Relaxed surfaces of MgTa4N3 (R-3m)

Miller indices refer to the conventional cell with roughly a = 3.1 Å, c = 37.1 Å. A slab's termination, or an adsorbate's site, needn't be the most stable one. Unless it was free, the lattice is the bulk crystal's, which may come from another functional.

A (0001) slab (1 Mg, 3 N and 4 Ta atoms), relaxed in r2SCAN with the first 3 atoms held:
8
Lattice="3.0539 0 0 -1.527 2.6448 0 0 0 25.992" pbc="T T F"
Ta 0 0 12.386
N 1.527 0.882 13.662
Ta 0 1.763 14.938
Mg 0 0 7.479
N 1.527 0.882 8.771
Ta 0 1.763 10.037
Ta 0 0 17.431
N 1.527 0.882 18.312

A (0001) slab (2 Mg, 6 N and 8 Ta atoms), relaxed in r2SCAN:
16
Lattice="3.0539 0 0 0 5.2896 0 0 0 27.3242" pbc="T T F"
Mg 0 5.191 7.587
N 1.527 0.804 8.778
N 0 3.574 8.942
Ta 0 1.78 9.905
Ta 1.527 4.377 10.065
Ta 0 0.008 12.381
Ta 1.527 2.64 12.367
N 1.527 0.882 13.662
N 0 3.526 13.662
Ta 0 1.755 14.943
Ta 1.527 4.413 14.957
Ta 1.527 2.676 17.259
Ta 0 5.273 17.419
N 0 3.478 18.383
N 1.527 0.959 18.547
Mg 0 1.861 19.737

A (01-18) slab (5 Mg, 15 N and 20 Ta atoms), relaxed in r2SCAN:
40
Lattice="3.0539 0 0 0 14.2864 0 0 0 24.6322" pbc="T T F"
N 0 13.72 7.548
N 1.527 8.148 7.571
Ta 0 9.566 7.64
Ta 1.527 0.903 7.707
Mg 0 6.513 7.708
N 1.527 4.862 7.751
Ta 1.527 12.195 7.889
Ta 0 3.516 8.043
Ta 1.527 8.224 9.818
N 0 6.737 9.912
Ta 0 13.798 9.874
N 1.527 12.272 9.991
N 0 3.595 10.075
Mg 1.527 5.189 10.058
Ta 0 10.749 10.16
Ta 1.527 2.027 10.261
Ta 0 6.929 12.096
N 1.527 5.416 12.229
Ta 1.527 12.525 12.161
Mg 0 3.841 12.316
N 0 10.984 12.316
N 1.527 2.267 12.403
Ta 0 0.753 12.536
Ta 1.527 9.444 12.471
Ta 1.527 5.656 14.372
Ta 0 11.22 14.472
Mg 1.527 2.494 14.574
N 0 4.088 14.558
N 1.527 9.697 14.641
N 0 0.946 14.721
Ta 0 8.171 14.759
Ta 1.527 13.745 14.814
Ta 0 4.167 16.589
Ta 1.527 9.774 16.743
Mg 0 1.17 16.925
N 1.527 2.821 16.881
Ta 1.527 6.779 16.926
Ta 0 12.403 16.992
N 0 8.249 17.085
N 1.527 13.821 17.062

A (0 1 -1 11) slab (10 Mg, 30 N and 40 Ta atoms), relaxed in r2SCAN:
80
Lattice="3.0539 0 0 0 31.5216 0 0 0 25.3244" pbc="T T F"
Mg 0 0.355 7.303
N 1.527 1.86 7.512
N 0 17.772 7.649
Ta 1.527 19.01 7.722
Ta 0 3.235 7.851
N 0 7.266 8.415
N 1.527 22.972 8.366
Ta 1.527 5.735 8.516
Ta 0 21.453 8.521
Ta 0 24.38 8.722
Ta 1.527 8.683 8.794
N 0 28.225 9.296
N 1.527 12.519 9.398
Ta 1.527 26.888 9.408
Mg 1.527 29.877 9.397
Ta 0 11.155 9.508
N 0 31.481 9.49
Mg 0 14.119 9.55
Ta 0 17.151 9.591
Ta 1.527 1.478 9.727
N 1.527 15.696 9.652
Ta 0 3.942 10.514
Ta 1.527 19.599 10.473
N 1.527 5.47 10.605
N 0 21.152 10.607
Ta 0 6.99 10.734
Ta 1.527 22.692 10.692
Ta 0 25.107 11.401
N 1.527 26.687 11.438
Ta 1.527 9.376 11.51
N 0 10.958 11.538
Mg 0 28.283 11.597
Mg 1.527 12.544 11.71
N 1.527 29.839 11.652
Ta 0 31.347 11.722
N 0 14.107 11.766
Ta 1.527 15.617 11.817
Ta 1.527 2.254 12.546
Ta 0 18.01 12.545
N 0 3.812 12.662
N 1.527 19.573 12.662
Ta 1.527 5.37 12.778
Ta 0 21.136 12.78
Ta 1.527 23.528 13.507
Ta 0 7.799 13.602
N 0 25.039 13.558
Mg 1.527 26.602 13.614
N 1.527 9.306 13.673
Mg 0 10.863 13.727
N 0 28.187 13.787
Ta 1.527 29.77 13.815
N 1.527 12.459 13.886
Ta 0 14.039 13.923
Ta 0 0.634 14.59
Ta 1.527 16.454 14.632
N 1.527 2.154 14.719
N 0 17.994 14.718
Ta 0 3.682 14.81
Ta 1.527 19.547 14.851
Ta 1.527 6.146 15.598
Ta 0 21.995 15.733
N 1.527 23.45 15.672
N 0 7.665 15.835
Mg 0 25.027 15.774
Ta 0 27.99 15.816
Mg 1.527 9.269 15.927
Ta 1.527 12.258 15.916
N 1.527 26.627 15.926
N 0 10.921 16.029
Ta 1.527 30.463 16.531
Ta 0 14.766 16.602
Ta 1.527 1.889 16.808
Ta 0 17.693 16.803
N 0 0.358 16.909
N 1.527 16.174 16.958
Ta 0 4.389 17.473
Ta 1.527 20.136 17.602
N 0 21.373 17.675
N 1.527 5.765 17.812
Mg 0 7.269 18.022

A (01-15) slab (10 Mg, 30 N and 40 Ta atoms), relaxed in r2SCAN:
80
Lattice="6.1079 0 0 1.527 13.183 0 0 0 27.3628" pbc="T T F"
N 4.58 4.072 7.478
Ta 3.03 2.91 7.911
Ta 6.131 2.91 7.909
Ta 1.527 0.376 8.007
Ta 4.577 0.404 8.187
N 1.538 12.165 8.299
N 4.565 12.162 8.292
Mg 3.053 10.594 8.699
Mg 6.107 10.589 8.695
N 1.525 8.984 9.019
N 4.582 9.006 9.028
Ta 4.581 5.102 9.326
Ta 3.064 7.707 9.524
Ta 6.096 7.706 9.524
Ta 1.527 5.114 9.601
N 3.051 3.562 9.892
N 6.111 3.563 9.885
Ta 1.526 2.022 10.329
Ta 4.583 2.083 10.384
Ta 1.521 12.65 10.487
Ta 4.587 12.649 10.489
N 3.053 11.198 10.825
N 6.109 11.205 10.845
Mg 1.529 9.689 11.234
Mg 4.578 9.691 11.235
N 3.052 8.126 11.522
N 6.11 8.129 11.522
Ta 4.582 6.601 11.94
Ta 3.065 4.092 12.006
Ta 6.096 4.082 12
Ta 1.526 6.617 11.97
N 1.53 2.628 12.437
N 4.578 2.621 12.463
Ta 3.053 1.138 12.833
Ta 6.11 1.136 12.827
Ta 3.055 11.77 12.935
Ta 6.106 11.77 12.946
N 4.579 10.293 13.336
N 1.528 10.305 13.353
Mg 3.054 8.761 13.681
Mg 6.108 8.761 13.681
N 1.528 7.229 14.026
N 4.579 7.218 14.01
Ta 3.052 5.752 14.428
Ta 6.11 5.753 14.417
Ta 1.528 3.201 14.53
Ta 4.579 3.204 14.535
N 3.051 1.711 14.926
N 6.11 1.719 14.9
Ta 1.515 0.248 15.356
Ta 4.592 0.257 15.363
Ta 1.525 10.922 15.423
Ta 4.582 10.906 15.393
N 3.056 9.397 15.841
N 6.105 9.394 15.841
Mg 1.53 7.832 16.128
Mg 4.579 7.833 16.129
N 3.055 6.325 16.538
N 6.107 6.317 16.518
Ta 1.521 4.874 16.874
Ta 4.587 4.873 16.876
Ta 3.055 2.317 17.034
Ta 6.106 2.257 16.979
N 1.53 0.777 17.471
N 4.578 0.776 17.478
Ta 3.044 9.815 17.839
Ta 6.119 9.816 17.839
Ta 4.581 12.409 17.761
Ta 1.527 12.42 18.037
N 1.526 8.516 18.335
N 4.583 8.538 18.344
Mg 3.055 6.929 18.663
Mg 6.109 6.934 18.668
N 1.543 5.361 19.07
N 4.57 5.357 19.064
Ta 6.111 3.936 19.176
Ta 3.054 3.964 19.356
Ta 1.551 1.43 19.452
Ta 4.558 1.43 19.454
N 6.109 0.268 19.884
